Relaxed structures: Pnma TiB(001) on P4/mmm TiAlN2(001) [rock salt (100)]

1 cell of TiB(001) on 2 of TiAlN2(001), with [010] along [100]; the film is strained by −4.1% and −4.2% in the plane and +1.9% along its normal. The learned potential PET-MAD placed the film on the substrate, for up to three pairs of terminations. DFT then relaxed up to 6 Å on each side of the interface, with the rest of the substrate held and the rest of the film rigid, and the same atoms of each slab alone.

The interface (6 Al, 12 B, 12 N and 18 Ti atoms), relaxed in r2SCAN+rVV10:
48
Lattice="2.9234 0 0 0 5.8468 0 0 0 38.4" pbc="T T F"
Al 2.923 0.003 6.648
N 1.457 1.462 6.561
Al 2.923 2.926 6.648
N 1.457 4.386 6.561
N 2.923 0 8.726
Ti 1.461 1.462 8.72
N 2.923 2.923 8.726
Ti 1.461 4.385 8.72
Al 0 0 10.804
N 1.462 1.462 10.804
Al 0 2.923 10.804
N 1.462 4.385 10.804
N 0 0.006 12.884
Ti 1.462 1.486 12.899
N 0 2.927 12.853
Ti 1.462 4.372 12.924
Al 0 0.05 15.014
N 1.462 1.485 14.958
N 1.462 4.368 14.967
Al 0 2.879 15.107
N 0.001 0.077 16.908
N 0.001 2.91 17.099
Ti 1.462 4.384 17.124
Ti 1.462 1.475 17.576
B 0.001 5.617 18.39
B 1.462 5.284 19.236
Ti 0.001 3.482 19.271
Ti 0.001 0.736 20.436
B 1.462 2.437 20.671
B 0.001 2.789 21.508
Ti 1.462 4.531 21.563
Ti 1.462 1.577 22.786
B 0.001 5.705 22.881
B 1.462 5.338 23.778
Ti 0.001 3.623 23.899
Ti 0.001 0.697 25.069
B 1.462 2.42 25.2
B 0 2.776 26.092
Ti 1.462 4.497 26.224
Ti 1.462 1.594 27.379
B 0 5.708 27.489
B 1.462 5.354 28.37
Ti 0.001 3.646 28.562
Ti 0.001 0.687 29.68
B 1.461 2.447 29.823
B 2.921 2.758 30.738
Ti 1.46 4.506 30.89
Ti 1.461 1.496 31.899

The strained slab of Pnma TiB(001) alone (12 B and 12 Ti atoms), relaxed in r2SCAN+rVV10:
24
Lattice="2.9234 0 0 0 5.8468 0 0 0 26.88" pbc="T T F"
B 0.003 5.506 6.79
B 1.465 5.26 7.292
Ti 0.003 3.445 7.508
Ti 0.003 0.806 8.648
B 1.465 2.479 8.909
B 0.003 2.847 9.734
Ti 1.465 4.588 9.753
Ti 1.465 1.628 11.012
B 0.003 5.752 11.082
B 1.465 5.393 11.98
Ti 0.003 3.678 12.115
Ti 0.004 0.749 13.28
B 1.465 2.471 13.412
B 0.003 2.828 14.303
Ti 1.465 4.549 14.435
Ti 1.465 1.645 15.591
B 0.003 5.76 15.701
B 1.465 5.405 16.582
Ti 0.004 3.697 16.774
Ti 0.003 0.738 17.891
B 1.464 2.499 18.035
B 0.001 2.809 18.95
Ti 1.463 4.558 19.102
Ti 1.464 1.548 20.111

The interface (6 Al, 12 B, 12 N and 18 Ti atoms), relaxed in r2SCAN+rVV10:
48
Lattice="2.9234 0 0 0 5.8468 0 0 0 38.4" pbc="T T F"
N 1.457 1.462 6.643
N 1.457 4.386 6.643
Al 2.923 0.003 6.73
Al 2.923 2.926 6.73
N 2.923 0 8.808
Ti 1.461 1.462 8.802
N 2.923 2.923 8.808
Ti 1.461 4.385 8.802
Al 0 0 10.886
N 1.462 1.462 10.886
Al 0 2.923 10.886
N 1.462 4.385 10.886
N 0 2.924 12.949
Ti 1.462 1.468 12.985
Ti 1.462 4.379 12.987
N 0 5.846 12.962
N 1.462 1.475 15.037
Al 0 0.001 15.113
Al 0 2.924 15.127
N 1.462 4.375 15.057
N 0 0 17.035
N 0 2.928 17.134
Ti 1.462 1.484 17.279
Ti 1.462 4.364 17.284
Ti 0 5.807 19.132
B 1.462 1.432 19.435
Ti 0 2.915 19.5
B 1.462 4.481 20.322
B 0 4.722 21.184
Ti 1.462 0.66 21.468
Ti 1.462 3.428 22.443
B 0 1.744 22.823
B 1.462 1.401 23.668
Ti 0 5.483 23.683
Ti 0.001 2.626 24.891
B 1.462 4.348 25.023
B 2.923 4.705 25.915
Ti 1.462 0.579 26.047
Ti 1.462 3.516 27.199
B 2.923 1.787 27.323
B 1.462 1.436 28.206
Ti 0.001 5.569 28.358
Ti 2.923 2.628 29.499
B 1.461 4.366 29.641
B 2.922 4.707 30.483
Ti 1.462 0.574 30.8
B 2.923 1.926 31.725
Ti 1.459 3.49 31.799

The strained slab of Pnma TiB(001) alone (12 B and 12 Ti atoms), relaxed in r2SCAN+rVV10:
24
Lattice="2.9234 0 0 0 5.8468 0 0 0 25.92" pbc="T T F"
Ti 0.004 5.534 6.609
B 1.466 1.274 6.714
Ti 0.004 2.663 7.616
B 1.466 4.381 7.948
B 0.005 4.721 8.784
Ti 1.466 0.607 8.933
Ti 1.466 3.507 10.074
B 0.005 1.798 10.209
B 1.466 1.44 11.111
Ti 0.004 5.554 11.21
Ti 0.005 2.647 12.385
B 1.466 4.369 12.517
B 0.004 4.726 13.409
Ti 1.466 0.6 13.54
Ti 1.466 3.537 14.693
B 0.004 1.808 14.817
B 1.466 1.457 15.7
Ti 0.005 5.59 15.851
Ti 0.004 2.648 16.992
B 1.465 4.387 17.135
B 0.003 4.728 17.977
Ti 1.466 0.595 18.294
B 0.004 1.947 19.219
Ti 1.463 3.51 19.293

The interface (6 Al, 12 B, 12 N and 18 Ti atoms), relaxed in r2SCAN+rVV10:
48
Lattice="2.9234 0 0 0 5.8468 0 0 0 38.4" pbc="T T F"
N 1.457 1.462 6.5
N 1.457 4.386 6.5
Al 2.923 0.003 6.587
Al 2.923 2.926 6.587
N 2.923 0 8.665
Ti 1.461 1.462 8.659
N 2.923 2.923 8.665
Ti 1.461 4.385 8.659
Al 0 0 10.743
N 1.462 1.462 10.743
Al 0 2.923 10.743
N 1.462 4.385 10.743
N 0 0.007 12.795
Ti 1.462 1.454 12.845
N 0 2.927 12.825
Ti 1.462 4.403 12.855
N 1.462 1.447 14.912
N 1.462 4.416 14.896
Al 0.001 0.024 15.017
Al 0.001 2.919 14.951
N 0.001 2.941 16.887
N 0.001 0.019 17.008
Ti 1.463 4.355 17.096
Ti 1.463 1.539 17.204
Ti 0.002 5.763 19.14
B 1.464 4.113 19.424
B 0.002 3.742 20.23
Ti 1.464 2.012 20.299
Ti 1.464 4.948 21.52
B 0.002 0.826 21.597
B 1.464 1.18 22.49
Ti 0.002 2.894 22.639
Ti 0.002 5.831 23.802
B 1.464 4.107 23.936
B 0.002 3.748 24.823
Ti 1.464 2.026 24.956
Ti 1.463 4.948 26.122
B 0.001 0.824 26.253
B 1.463 1.183 27.135
Ti 0.001 2.903 27.274
Ti 0.001 5.838 28.435
B 1.462 4.109 28.571
B 0.001 3.76 29.456
Ti 1.463 2.035 29.563
Ti 1.464 4.966 30.753
B 0.001 0.821 30.947
B 1.462 1.254 31.654
Ti 2.922 2.824 31.943

The strained slab of Pnma TiB(001) alone (12 B and 12 Ti atoms), relaxed in r2SCAN+rVV10:
24
Lattice="2.9234 0 0 0 5.8468 0 0 0 25.92" pbc="T T F"
Ti 0.006 5.819 6.518
B 1.467 4.288 6.884
B 0.006 3.825 7.582
Ti 1.467 2.101 7.753
B 0.006 0.881 9.014
Ti 1.467 5.008 8.976
B 1.467 1.233 9.915
Ti 0.006 2.958 10.046
Ti 0.006 0.036 11.227
B 1.467 4.156 11.362
B 0.006 3.796 12.246
Ti 1.468 2.074 12.379
Ti 1.467 4.996 13.545
B 0.005 0.872 13.676
B 1.466 1.231 14.558
Ti 0.005 2.951 14.697
Ti 0.005 0.039 15.858
B 1.466 4.157 15.994
B 0.005 3.808 16.879
Ti 1.466 2.083 16.986
Ti 1.468 5.014 18.176
B 0.004 0.869 18.37
B 1.466 1.302 19.077
Ti 0.003 2.872 19.366
